Relaxed structures from a DFT study of S substituting for Sc at the Σ5 (310)[001] symmetric tilt grain boundary in L12 Al3Sc

They can include metastable forms and reference structures, such as a clean host or a free molecule. Learned potentials proposed many of the starting structures, and made any amorphous part.

A periodic cell (Al132SSc43), relaxed in r2SCAN with the first 24 atoms held:
176
Lattice="8.1732 0 0 4.0866 12.923 0 0 0 29.1493" pbc="T T T"
Al 3.065 8.679 0.652
Al 7.152 8.679 0.652
Al 3.065 2.18 0.864
Al 7.152 2.18 0.864
Al 1.022 0.281 1.239
Al 5.108 0.281 1.239
Al 5.108 6.674 1.205
Al 9.195 6.674 1.205
Al 3.065 4.714 1.862
Al 7.152 4.714 1.862
Sc 7.152 11.267 1.947
Sc 11.238 11.267 1.947
Al 3.065 8.885 27.265
Al 7.152 8.885 27.265
Al 3.065 2.257 27.366
Al 7.152 2.257 27.366
Sc 5.108 10.694 28.375
Sc 9.195 10.694 28.375
Al 7.152 12.734 28.604
Al 11.238 12.734 28.604
Sc 5.108 3.984 28.725
Sc 9.195 3.984 28.725
Al 3.065 6.12 28.768
Al 7.152 6.12 28.768
Al 5.109 9.313 2.428
Al 9.194 9.313 2.428
Al 1.022 2.922 2.501
Al 5.109 2.922 2.5
Sc 3.065 7.362 3.212
Sc 7.152 7.359 3.214
Al 3.067 0.924 3.252
Al 7.152 0.924 3.252
Al 5.108 5.432 3.848
Al 9.195 5.432 3.849
Al 5.108 11.913 3.846
Al 9.194 11.914 3.846
Sc 3.066 3.521 4.532
Sc 7.152 3.522 4.535
Al 7.151 9.955 4.481
Al 11.238 9.955 4.484
Al 1.022 1.57 5.147
Al 5.109 1.57 5.148
Al 5.108 8.019 5.137
Al 9.195 8.019 5.136
Al 3.065 6.085 5.804
Al 7.15 6.084 5.807
Sc 7.151 12.551 5.784
Sc 11.237 12.552 5.781
Al 5.111 10.607 6.424
Al 9.192 10.607 6.424
Al 5.109 4.155 6.463
Al 9.195 4.154 6.463
Al 3.064 2.209 7.107
Al 7.152 2.208 7.108
Sc 3.064 8.669 7.088
Sc 7.151 8.663 7.086
Al 1.023 0.279 7.729
Al 5.105 0.278 7.729
Al 5.106 6.725 7.737
Al 9.197 6.726 7.737
Sc 3.063 4.778 8.405
Sc 7.151 4.783 8.413
Al 7.151 11.254 8.36
Al 11.237 11.263 8.353
Al 5.113 9.303 9.014
Al 9.188 9.303 9.014
Al 1.019 2.855 9.068
Al 5.107 2.856 9.069
Sc 3.064 0.909 9.67
Sc 7.151 0.91 9.67
Al 3.064 7.352 9.677
Al 7.151 7.356 9.711
Al 5.106 11.911 10.298
Al 9.195 11.911 10.299
Al 5.099 5.467 10.361
Al 9.199 5.465 10.362
Sc 7.15 9.961 10.922
Sc 11.237 9.96 10.863
Al 3.064 3.469 11.024
Al 7.15 3.467 11.03
Al 1.017 1.534 11.666
Al 5.11 1.534 11.667
Al 5.164 8.053 11.674
Al 9.136 8.053 11.672
Al 7.149 12.502 12.319
Al 11.237 12.511 12.287
Sc 3.063 6.127 12.36
Sc 7.151 6.067 12.39
Al 5.091 4.064 12.713
Al 9.21 4.065 12.714
Al 5.126 10.665 12.808
Al 9.173 10.665 12.806
S 3.061 8.728 13.071
Sc 3.064 2.211 13.818
Sc 7.151 2.234 13.806
Al 0.99 0.158 14.043
Al 5.138 0.155 14.043
Sc 7.15 8.966 14.204
Al 5.097 6.81 14.26
Al 9.207 6.812 14.259
Al 5.148 4.196 15.264
Al 9.158 4.196 15.264
Al 5.046 10.666 15.444
Al 9.257 10.663 15.443
Al 3.064 6.158 15.787
Al 7.152 6.185 15.804
Al 7.152 12.583 15.816
Al 11.238 12.611 15.86
Sc 1.031 1.617 16.54
Sc 5.097 1.617 16.54
Al 5.175 8.192 16.491
Al 9.131 8.193 16.491
Al 3.065 3.585 17.007
Al 7.151 3.562 17.052
Al 7.152 10.027 17.107
Al 11.237 10.036 17.154
Sc 5.105 5.549 17.803
Sc 9.198 5.549 17.804
Al 9.185 11.986 17.85
Al 5.117 11.987 17.851
Al 7.152 0.995 18.442
Al 3.066 7.485 18.413
Al 7.152 7.485 18.435
Al 3.065 0.998 18.45
Al 1.025 2.956 19.079
Al 5.106 2.957 19.078
Sc 5.104 9.4 19.138
Sc 9.197 9.399 19.139
Al 3.064 4.892 19.732
Al 7.151 4.898 19.732
Al 11.237 11.354 19.739
Al 7.151 11.348 19.757
Sc 1.02 0.373 20.383
Sc 5.11 0.373 20.384
Al 5.107 6.83 20.4
Al 9.196 6.83 20.4
Al 3.064 2.319 21.023
Al 7.151 2.319 21.023
Al 3.066 8.771 21.061
Al 7.152 8.763 21.055
Sc 5.109 4.26 21.691
Sc 9.194 4.26 21.691
Al 5.109 10.713 21.699
Al 9.194 10.713 21.699
Al 3.065 6.194 22.326
Al 7.152 6.195 22.328
Al 7.152 12.649 22.322
Al 11.238 12.652 22.322
Al 1.023 1.676 22.955
Al 5.106 1.676 22.955
Sc 5.109 8.132 23.003
Sc 9.196 8.132 23.003
Al 3.065 3.627 23.627
Al 7.152 3.627 23.625
Al 7.152 10.074 23.651
Al 11.239 10.072 23.653
Al 5.109 5.561 24.324
Al 9.194 5.561 24.324
Sc 5.108 12.029 24.259
Sc 9.196 12.028 24.258
Al 3.066 1.022 24.886
Al 7.152 1.022 24.886
Al 3.066 7.454 24.944
Al 7.153 7.455 24.943
Sc 1.021 2.964 25.491
Sc 5.108 2.963 25.491
Al 5.108 9.482 25.594
Al 9.195 9.482 25.594
Al 7.151 11.4 26.23
Al 11.237 11.4 26.23
Al 3.065 4.859 26.343
Al 7.152 4.86 26.343
Al 1.022 0.446 26.901
Al 5.109 0.446 26.902
Sc 5.109 6.898 26.945
Sc 9.194 6.899 26.944

A periodic cell (Al132SSc43), relaxed in r2SCAN with the first 24 atoms held:
176
Lattice="8.1732 0 0 4.0866 12.923 0 0 0 29.1493" pbc="T T T"
Al 3.065 8.679 0.652
Al 7.152 8.679 0.652
Al 3.065 2.18 0.864
Al 7.152 2.18 0.864
Al 1.022 0.281 1.239
Al 5.108 0.281 1.239
Al 5.108 6.674 1.205
Al 9.195 6.674 1.205
Al 3.065 4.714 1.862
Al 7.152 4.714 1.862
Sc 7.152 11.267 1.947
Sc 11.238 11.267 1.947
Al 3.065 8.885 27.265
Al 7.152 8.885 27.265
Al 3.065 2.257 27.366
Al 7.152 2.257 27.366
Sc 5.108 10.694 28.375
Sc 9.195 10.694 28.375
Al 7.152 12.734 28.604
Al 11.238 12.734 28.604
Sc 5.108 3.984 28.725
Sc 9.195 3.984 28.725
Al 3.065 6.12 28.768
Al 7.152 6.12 28.768
Al 5.107 9.314 2.427
Al 9.195 9.314 2.429
Al 1.024 2.918 2.5
Al 5.107 2.919 2.5
Sc 3.065 7.362 3.215
Sc 7.152 7.363 3.204
Al 3.066 0.922 3.253
Al 7.151 0.921 3.251
Al 5.11 5.433 3.843
Al 9.191 5.433 3.843
Al 5.107 11.911 3.847
Al 9.194 11.911 3.848
Sc 3.065 3.523 4.54
Sc 7.152 3.516 4.529
Al 7.151 9.954 4.484
Al 11.238 9.956 4.48
Al 1.021 1.566 5.146
Al 5.11 1.567 5.146
Al 5.112 8.022 5.137
Al 9.191 8.022 5.137
Al 3.065 6.092 5.806
Al 7.151 6.086 5.795
Sc 11.237 12.546 5.784
Sc 7.151 12.55 5.782
Al 5.109 10.606 6.431
Al 9.193 10.606 6.43
Al 5.113 4.15 6.456
Al 9.19 4.152 6.456
Al 3.064 2.204 7.106
Al 7.151 2.201 7.101
Sc 3.064 8.677 7.083
Sc 7.151 8.66 7.11
Al 1.017 0.282 7.733
Al 5.111 0.282 7.734
Al 5.118 6.721 7.729
Al 9.183 6.721 7.73
Sc 3.063 4.78 8.385
Sc 7.15 4.767 8.385
Al 7.15 11.268 8.354
Al 11.237 11.258 8.377
Al 5.1 9.292 9.037
Al 9.199 9.292 9.038
Al 1.02 2.859 9.061
Al 5.106 2.86 9.061
Al 3.064 7.304 9.643
Sc 3.063 0.91 9.67
Sc 7.15 0.924 9.689
Al 7.15 7.332 9.692
Al 5.099 5.451 10.349
Al 9.2 5.451 10.35
Al 5.095 11.932 10.307
Al 9.204 11.932 10.306
Sc 11.236 9.946 10.921
Sc 7.149 10.024 10.867
Al 3.063 3.512 11.008
Al 7.149 3.466 11.036
Al 1.032 1.573 11.664
Al 5.095 1.574 11.665
Al 5.342 8.069 11.744
Al 8.956 8.071 11.743
S 3.06 7.529 12.126
Al 7.15 12.527 12.311
Al 11.236 12.481 12.333
Sc 7.149 5.991 12.371
Al 5.004 4.16 12.706
Al 9.295 4.16 12.705
Al 5.141 10.7 12.811
Al 9.159 10.702 12.811
Sc 3.063 2.223 13.81
Sc 7.15 2.25 13.795
Al 1.022 0.2 14.035
Al 5.104 0.2 14.035
Al 5.05 6.704 14.176
Al 9.253 6.704 14.174
Sc 7.15 8.846 14.151
Sc 3.063 8.983 14.25
Al 5.101 4.213 15.263
Al 9.204 4.212 15.263
Al 5.129 10.729 15.464
Al 9.169 10.729 15.463
Al 7.152 6.252 15.81
Al 11.238 12.621 15.805
Al 7.152 12.653 15.831
Al 3.066 6.256 15.859
Al 5.125 8.181 16.447
Al 9.179 8.181 16.446
Sc 1.016 1.641 16.539
Sc 5.115 1.641 16.539
Al 3.066 3.595 17.041
Al 7.152 3.606 17.008
Al 7.15 9.991 17.109
Al 11.236 9.993 17.095
Sc 5.115 5.552 17.824
Sc 9.189 5.552 17.824
Al 5.107 11.992 17.846
Al 9.196 11.991 17.846
Al 3.066 1.004 18.441
Al 7.153 1.003 18.439
Al 3.065 7.484 18.437
Al 7.152 7.484 18.453
Al 1.023 2.961 19.083
Al 5.11 2.962 19.083
Sc 5.107 9.403 19.135
Sc 9.195 9.403 19.136
Al 3.065 4.9 19.743
Al 7.151 4.899 19.747
Al 7.151 11.352 19.744
Al 11.238 11.35 19.746
Sc 1.022 0.371 20.375
Sc 5.111 0.371 20.375
Al 5.107 6.834 20.407
Al 9.197 6.834 20.407
Al 3.065 2.317 21.024
Al 7.152 2.318 21.025
Al 3.065 8.769 21.062
Al 7.152 8.768 21.06
Sc 5.108 4.26 21.697
Sc 9.196 4.26 21.698
Al 5.109 10.714 21.697
Al 9.195 10.714 21.698
Al 3.065 6.195 22.332
Al 7.152 6.195 22.333
Al 7.152 12.65 22.319
Al 11.239 12.649 22.319
Al 1.021 1.672 22.954
Al 5.11 1.673 22.954
Sc 5.109 8.134 23.007
Sc 9.195 8.134 23.007
Al 3.065 3.625 23.628
Al 7.152 3.625 23.628
Al 7.152 10.073 23.654
Al 11.239 10.073 23.651
Al 5.108 5.56 24.326
Al 9.195 5.56 24.326
Sc 5.109 12.026 24.258
Sc 9.195 12.027 24.258
Al 3.066 1.02 24.885
Al 7.153 1.02 24.884
Al 3.067 7.455 24.945
Al 7.153 7.453 24.945
Sc 1.022 2.962 25.491
Sc 5.109 2.962 25.491
Al 5.108 9.482 25.595
Al 9.196 9.482 25.595
Al 7.151 11.4 26.23
Al 11.238 11.4 26.23
Al 3.066 4.858 26.345
Al 7.152 4.857 26.344
Al 1.022 0.444 26.901
Al 5.108 0.445 26.901
Sc 5.108 6.898 26.945
Sc 9.195 6.898 26.945

A periodic cell (Al132SSc43), relaxed in r2SCAN with the first 24 atoms held:
176
Lattice="8.1732 0 0 4.0866 12.923 0 0 0 29.1493" pbc="T T T"
Al 3.065 8.679 0.652
Al 7.152 8.679 0.652
Al 3.065 2.18 0.864
Al 7.152 2.18 0.864
Al 1.022 0.281 1.239
Al 5.108 0.281 1.239
Al 5.108 6.674 1.205
Al 9.195 6.674 1.205
Al 3.065 4.714 1.862
Al 7.152 4.714 1.862
Sc 7.152 11.267 1.947
Sc 11.238 11.267 1.947
Al 3.065 8.885 27.265
Al 7.152 8.885 27.265
Al 3.065 2.257 27.366
Al 7.152 2.257 27.366
Sc 5.108 10.694 28.375
Sc 9.195 10.694 28.375
Al 7.152 12.734 28.604
Al 11.238 12.734 28.604
Sc 5.108 3.984 28.725
Sc 9.195 3.984 28.725
Al 3.065 6.12 28.768
Al 7.152 6.12 28.768
Al 5.108 9.315 2.432
Al 9.195 9.315 2.432
Al 1.022 2.923 2.503
Al 5.109 2.924 2.503
Sc 3.065 7.364 3.217
Sc 7.152 7.363 3.217
Al 3.064 0.925 3.255
Al 7.152 0.925 3.255
Al 5.108 5.437 3.852
Al 9.195 5.437 3.852
Al 5.107 11.916 3.851
Al 9.194 11.915 3.851
Sc 3.065 3.526 4.537
Sc 7.151 3.527 4.537
Al 7.151 9.958 4.49
Al 11.237 9.958 4.49
Al 5.108 8.025 5.147
Al 9.194 8.025 5.147
Al 1.021 1.575 5.153
Al 5.108 1.575 5.152
Al 3.066 6.093 5.814
Al 7.149 6.093 5.814
Sc 7.15 12.556 5.79
Sc 11.237 12.557 5.79
Al 5.107 10.611 6.436
Al 9.194 10.611 6.436
Al 5.108 4.164 6.47
Al 9.194 4.163 6.47
Al 3.064 2.218 7.11
Al 7.149 2.219 7.109
Sc 3.064 8.671 7.107
Sc 7.15 8.671 7.106
Al 1.02 0.283 7.736
Al 5.106 0.284 7.735
Al 5.107 6.736 7.742
Al 9.194 6.735 7.741
Sc 3.064 4.8 8.422
Sc 7.148 4.801 8.423
Al 7.146 11.261 8.37
Al 11.239 11.261 8.37
Al 5.107 9.31 9.043
Al 9.193 9.306 9.043
Al 1.019 2.866 9.064
Al 5.106 2.862 9.068
Sc 3.067 0.912 9.675
Sc 7.146 0.912 9.673
Al 3.064 7.376 9.736
Al 7.149 7.377 9.736
Al 5.106 11.919 10.315
Al 9.193 11.913 10.297
Al 5.106 5.476 10.364
Al 9.192 5.475 10.36
Sc 7.158 9.971 10.914
Sc 11.228 9.971 10.913
Al 3.066 3.462 11.02
Al 7.148 3.462 11.021
Al 1.02 1.56 11.631
Al 5.108 1.537 11.676
Al 5.104 8.062 11.758
Al 9.192 8.082 11.766
Sc 3.064 6.054 12.349
Sc 7.15 6.056 12.348
Al 7.177 12.496 12.308
Al 11.209 12.498 12.306
Al 5.109 4.071 12.723
Al 9.193 4.09 12.711
Al 5.106 10.59 12.768
Al 9.194 10.687 12.815
Sc 3.031 2.241 13.808
Sc 7.185 2.243 13.817
Al 1.018 0.068 13.93
Al 5.106 0.204 14.08
Al 5.107 6.742 14.218
Al 9.194 6.815 14.183
Sc 3.063 8.929 14.152
Sc 7.152 8.931 14.153
Al 5.106 4.158 15.284
Al 9.193 4.21 15.254
Al 5.107 10.756 15.426
S 1.031 1.725 15.505
Al 9.195 10.736 15.469
Al 3.051 6.228 15.793
Al 7.163 6.227 15.793
Al 7.102 12.656 15.882
Al 11.286 12.663 15.885
Al 5.108 8.207 16.437
Al 9.198 8.183 16.442
Sc 5.106 1.612 16.569
Al 7.172 3.542 17.05
Al 3.042 3.541 17.055
Al 7.149 9.985 17.083
Al 11.238 9.986 17.081
Sc 9.195 5.545 17.79
Sc 5.108 5.57 17.804
Al 5.11 12.017 17.83
Al 9.195 11.979 17.857
Al 3.012 1.012 18.384
Al 7.205 1.014 18.382
Al 3.063 7.477 18.42
Al 7.155 7.477 18.42
Al 1.021 2.924 18.996
Al 5.109 2.957 19.071
Sc 5.108 9.378 19.123
Sc 9.195 9.388 19.121
Al 3.059 4.887 19.716
Al 7.158 4.886 19.716
Al 7.145 11.347 19.728
Al 11.245 11.347 19.727
Sc 1.023 0.362 20.374
Sc 5.109 0.363 20.366
Al 5.109 6.824 20.392
Al 9.195 6.82 20.389
Al 3.057 2.311 20.998
Al 7.16 2.31 20.999
Al 3.065 8.762 21.051
Al 7.154 8.761 21.051
Sc 5.109 4.249 21.676
Sc 9.196 4.255 21.687
Al 5.109 10.704 21.683
Al 9.196 10.704 21.687
Al 3.066 6.188 22.32
Al 7.151 6.188 22.32
Al 7.155 12.643 22.303
Al 11.237 12.643 22.302
Al 1.022 1.673 22.941
Al 5.109 1.67 22.943
Sc 5.11 8.126 22.998
Sc 9.196 8.123 23.001
Al 3.067 3.617 23.616
Al 7.151 3.617 23.616
Al 7.154 10.067 23.643
Al 11.238 10.067 23.643
Sc 5.109 12.024 24.244
Sc 9.196 12.024 24.247
Al 5.109 5.553 24.318
Al 9.195 5.555 24.318
Al 3.067 1.019 24.877
Al 7.152 1.018 24.876
Al 3.067 7.45 24.941
Al 7.154 7.45 24.941
Sc 1.022 2.959 25.483
Sc 5.109 2.959 25.488
Al 5.108 9.479 25.589
Al 9.195 9.479 25.59
Al 7.151 11.399 26.225
Al 11.238 11.398 26.224
Al 3.064 4.856 26.341
Al 7.153 4.856 26.342
Al 1.022 0.442 26.895
Al 5.108 0.443 26.896
Sc 5.108 6.896 26.942
Sc 9.194 6.894 26.939

A periodic cell (Al132SSc43), relaxed in r2SCAN with the first 24 atoms held:
176
Lattice="8.1732 0 0 4.0866 12.923 0 0 0 29.1493" pbc="T T T"
Al 3.065 8.679 0.652
Al 7.152 8.679 0.652
Al 3.065 2.18 0.864
Al 7.152 2.18 0.864
Al 1.022 0.281 1.239
Al 5.108 0.281 1.239
Al 5.108 6.674 1.205
Al 9.195 6.674 1.205
Al 3.065 4.714 1.862
Al 7.152 4.714 1.862
Sc 7.152 11.267 1.947
Sc 11.238 11.267 1.947
Al 3.065 8.885 27.265
Al 7.152 8.885 27.265
Al 3.065 2.257 27.366
Al 7.152 2.257 27.366
Sc 5.108 10.694 28.375
Sc 9.195 10.694 28.375
Al 7.152 12.734 28.604
Al 11.238 12.734 28.604
Sc 5.108 3.984 28.725
Sc 9.195 3.984 28.725
Al 3.065 6.12 28.768
Al 7.152 6.12 28.768
Al 5.108 9.316 2.436
Al 9.194 9.316 2.436
Al 1.021 2.926 2.501
Al 5.109 2.926 2.501
Sc 3.065 7.368 3.224
Sc 7.152 7.367 3.222
Al 3.066 0.923 3.254
Al 7.152 0.925 3.252
Al 5.111 5.444 3.855
Al 9.192 5.444 3.855
Al 5.108 11.91 3.853
Al 9.194 11.91 3.853
Sc 3.065 3.536 4.529
Sc 7.153 3.53 4.531
Al 7.151 9.954 4.498
Al 11.238 9.958 4.501
Al 1.023 1.574 5.141
Al 5.108 1.575 5.141
Al 5.11 8.028 5.164
Al 9.193 8.03 5.164
Al 3.064 6.101 5.825
Al 7.15 6.099 5.82
Sc 7.151 12.545 5.793
Sc 11.238 12.554 5.783
Al 5.109 4.175 6.462
Al 9.193 4.175 6.462
Al 5.099 10.603 6.455
Al 9.204 10.604 6.457
Al 3.064 2.224 7.081
Al 7.151 2.22 7.088
Sc 3.064 8.671 7.125
Sc 7.15 8.67 7.128
Al 1.019 0.278 7.715
Al 5.108 0.278 7.715
Al 5.1 6.749 7.766
Al 9.201 6.749 7.766
Sc 3.062 4.797 8.416
Sc 7.149 4.801 8.42
Al 11.236 11.234 8.45
Al 7.15 11.262 8.366
Al 1.02 2.865 9.042
Al 5.106 2.865 9.042
Al 5.04 9.322 9.133
Al 9.258 9.322 9.134
Sc 3.063 0.942 9.616
Sc 7.15 0.926 9.619
Al 3.063 7.432 9.824
Al 7.149 7.358 9.761
Al 5.104 11.91 10.263
Al 9.194 11.912 10.263
Al 5.097 5.465 10.362
Al 9.199 5.465 10.363
Sc 7.149 9.969 10.891
Al 7.149 3.425 11
Al 3.062 3.454 10.993
Al 1.024 1.515 11.613
Al 5.102 1.515 11.613
Al 5.136 8.025 11.713
Al 9.158 8.024 11.715
S 11.236 10.232 12.133
Al 7.15 12.584 12.213
Al 11.237 12.626 12.196
Sc 7.15 5.941 12.375
Sc 3.062 5.984 12.384
Al 5.099 4.011 12.681
Al 9.199 4.01 12.68
Al 5.272 10.688 12.804
Al 9.027 10.688 12.803
Sc 3.063 2.197 13.759
Sc 7.149 2.246 13.817
Al 0.999 0.168 14.002
Al 5.127 0.167 14.003
Sc 7.15 8.854 14.131
Al 5.104 6.772 14.173
Al 9.198 6.772 14.174
Sc 3.064 8.854 14.212
Al 5.115 4.223 15.22
Al 9.189 4.223 15.219
Al 5.114 10.721 15.439
Al 9.187 10.722 15.438
Al 3.065 6.199 15.773
Al 7.151 6.209 15.775
Al 7.152 12.632 15.805
Al 11.238 12.628 15.81
Al 5.119 8.172 16.436
Al 9.185 8.173 16.436
Sc 1.025 1.638 16.511
Sc 5.104 1.639 16.511
Al 3.065 3.588 17
Al 7.152 3.583 17.006
Al 7.151 9.973 17.071
Al 11.236 9.986 17.075
Sc 5.108 5.535 17.795
Sc 9.195 5.535 17.795
Al 5.108 11.984 17.819
Al 9.194 11.983 17.819
Al 3.066 0.996 18.42
Al 7.152 0.996 18.418
Al 3.065 7.47 18.419
Al 7.152 7.466 18.426
Al 1.022 2.949 19.061
Al 5.109 2.95 19.061
Sc 5.109 9.385 19.108
Sc 9.192 9.385 19.108
Al 3.065 4.887 19.723
Al 7.151 4.887 19.724
Al 7.15 11.339 19.72
Al 11.236 11.338 19.722
Sc 1.022 0.358 20.358
Sc 5.109 0.358 20.358
Al 5.108 6.822 20.389
Al 9.196 6.822 20.389
Al 3.064 2.307 21.008
Al 7.151 2.307 21.007
Al 3.065 8.755 21.042
Al 7.152 8.755 21.042
Sc 5.108 4.25 21.68
Sc 9.195 4.25 21.681
Al 5.108 10.703 21.68
Al 9.195 10.703 21.68
Al 3.065 6.188 22.317
Al 7.152 6.188 22.317
Al 7.152 12.64 22.305
Al 11.238 12.64 22.305
Al 1.022 1.664 22.942
Al 5.108 1.665 22.942
Sc 5.109 8.126 22.995
Sc 9.195 8.126 22.995
Al 3.065 3.618 23.617
Al 7.151 3.618 23.616
Al 7.152 10.066 23.64
Al 11.239 10.066 23.638
Sc 5.108 12.02 24.247
Sc 9.195 12.02 24.247
Al 5.108 5.555 24.316
Al 9.194 5.554 24.316
Al 3.066 1.016 24.876
Al 7.152 1.015 24.877
Al 3.066 7.451 24.938
Al 7.153 7.451 24.938
Sc 1.022 2.958 25.483
Sc 5.108 2.958 25.484
Al 5.108 9.479 25.589
Al 9.195 9.478 25.589
Al 7.151 11.399 26.226
Al 11.238 11.398 26.225
Al 3.066 4.856 26.34
Al 7.152 4.856 26.34
Al 1.021 0.441 26.895
Al 5.109 0.442 26.895
Sc 5.108 6.896 26.941
Sc 9.195 6.895 26.941

A periodic cell (Al132SSc43), relaxed in r2SCAN with the first 24 atoms held:
176
Lattice="8.1732 0 0 4.0866 12.923 0 0 0 29.1493" pbc="T T T"
Al 3.065 8.679 0.652
Al 7.152 8.679 0.652
Al 3.065 2.18 0.864
Al 7.152 2.18 0.864
Al 1.022 0.281 1.239
Al 5.108 0.281 1.239
Al 5.108 6.674 1.205
Al 9.195 6.674 1.205
Al 3.065 4.714 1.862
Al 7.152 4.714 1.862
Sc 7.152 11.267 1.947
Sc 11.238 11.267 1.947
Al 3.065 8.885 27.265
Al 7.152 8.885 27.265
Al 3.065 2.257 27.366
Al 7.152 2.257 27.366
Sc 5.108 10.694 28.375
Sc 9.195 10.694 28.375
Al 7.152 12.734 28.604
Al 11.238 12.734 28.604
Sc 5.108 3.984 28.725
Sc 9.195 3.984 28.725
Al 3.065 6.12 28.768
Al 7.152 6.12 28.768
Al 5.108 9.312 2.43
Al 9.195 9.312 2.431
Al 1.023 2.92 2.499
Al 5.108 2.92 2.499
Sc 3.065 7.357 3.215
Sc 7.153 7.357 3.215
Al 3.066 0.92 3.252
Al 7.151 0.919 3.252
Al 5.109 5.429 3.847
Al 9.195 5.429 3.846
Al 5.108 11.908 3.847
Al 9.194 11.907 3.847
Sc 3.066 3.519 4.533
Sc 7.152 3.518 4.527
Al 7.151 9.949 4.486
Al 11.238 9.948 4.484
Al 1.021 1.565 5.147
Al 5.109 1.566 5.147
Al 5.109 8.013 5.143
Al 9.195 8.014 5.143
Al 3.065 6.08 5.81
Al 7.152 6.079 5.81
Sc 7.15 12.545 5.785
Sc 11.238 12.542 5.782
Al 5.108 10.594 6.429
Al 9.196 10.595 6.429
Al 5.111 4.148 6.464
Al 9.193 4.148 6.464
Al 3.065 2.207 7.098
Al 7.152 2.204 7.099
Sc 3.064 8.65 7.1
Sc 7.151 8.654 7.101
Al 1.017 0.266 7.722
Al 5.111 0.266 7.722
Al 5.111 6.719 7.743
Al 9.192 6.719 7.743
Sc 3.064 4.789 8.41
Sc 7.151 4.779 8.415
Al 7.151 11.238 8.358
Al 11.236 11.24 8.36
Al 5.105 9.29 9.034
Al 9.195 9.291 9.034
Al 1.023 2.842 9.054
Al 5.105 2.841 9.054
Sc 3.063 0.885 9.64
Sc 7.151 0.884 9.659
Al 3.064 7.363 9.731
Al 7.151 7.351 9.739
Al 5.108 11.894 10.287
Al 9.193 11.894 10.287
Al 5.112 5.454 10.369
Al 9.187 5.454 10.368
Sc 7.15 9.941 10.9
Sc 11.236 9.963 10.907
Al 3.064 3.42 11.022
Al 7.151 3.441 11.014
Al 1.042 1.516 11.637
Al 5.089 1.515 11.637
Al 5.108 8.065 11.758
Al 9.192 8.065 11.757
Sc 3.063 6.053 12.328
Al 7.151 12.486 12.265
Sc 7.151 6.022 12.381
Al 11.236 12.47 12.353
Al 5.071 3.983 12.69
Al 9.231 3.982 12.69
Al 5.122 10.682 12.784
Al 9.177 10.681 12.783
Sc 7.152 2.223 13.757
Al 1.106 0.257 14.014
Al 5.022 0.257 14.015
Al 5.083 6.83 14.194
Al 9.216 6.834 14.194
Sc 3.063 8.961 14.156
Sc 7.148 8.96 14.158
S 3.073 2.599 15.094
Al 5.241 4.313 15.222
Al 9.062 4.318 15.219
Al 5.088 10.748 15.441
Al 9.21 10.75 15.442
Al 11.239 12.701 15.738
Al 3.064 6.276 15.813
Al 7.151 6.353 15.792
Al 7.153 12.533 15.841
Al 5.098 8.226 16.447
Al 9.204 8.228 16.447
Sc 1.091 1.685 16.507
Sc 5.043 1.686 16.512
Al 7.152 3.592 17.059
Al 7.149 10.004 17.087
Al 11.236 10.019 17.093
Al 3.066 3.714 17.199
Sc 5.122 5.585 17.81
Sc 9.18 5.585 17.811
Al 5.088 12.006 17.828
Al 9.214 12.007 17.827
Al 7.153 1.031 18.401
Al 3.064 7.508 18.437
Al 7.15 7.504 18.445
Al 3.065 0.999 18.468
Al 1.025 2.974 19.078
Al 5.105 2.976 19.081
Sc 5.105 9.412 19.126
Sc 9.195 9.411 19.127
Al 7.15 4.911 19.739
Al 7.15 11.36 19.726
Al 11.237 11.362 19.725
Al 3.064 4.947 19.77
Sc 1.014 0.376 20.37
Sc 5.117 0.377 20.37
Al 5.111 6.851 20.407
Al 9.192 6.851 20.407
Al 3.064 2.325 21.02
Al 7.151 2.329 21.018
Al 3.065 8.775 21.057
Al 7.151 8.777 21.059
Sc 5.111 4.272 21.695
Sc 9.193 4.271 21.694
Al 5.112 10.722 21.694
Al 9.192 10.722 21.693
Al 3.065 6.208 22.337
Al 7.151 6.207 22.332
Al 7.152 12.655 22.314
Al 11.239 12.658 22.31
Al 1.023 1.681 22.949
Al 5.107 1.681 22.95
Sc 5.109 8.142 23.007
Sc 9.195 8.141 23.006
Al 3.065 3.629 23.624
Al 7.152 3.631 23.626
Al 7.152 10.082 23.649
Al 11.24 10.078 23.648
Al 5.109 5.567 24.326
Al 9.195 5.566 24.326
Sc 5.107 12.033 24.254
Sc 9.197 12.033 24.254
Al 3.066 1.025 24.878
Al 7.153 1.027 24.881
Al 3.067 7.46 24.946
Al 7.153 7.458 24.946
Sc 1.023 2.966 25.489
Sc 5.108 2.966 25.49
Al 5.109 9.487 25.595
Al 9.194 9.487 25.595
Al 7.151 11.403 26.229
Al 11.238 11.403 26.228
Al 3.065 4.861 26.344
Al 7.152 4.861 26.344
Al 1.022 0.447 26.898
Al 5.108 0.447 26.899
Sc 5.108 6.901 26.946
Sc 9.195 6.901 26.946
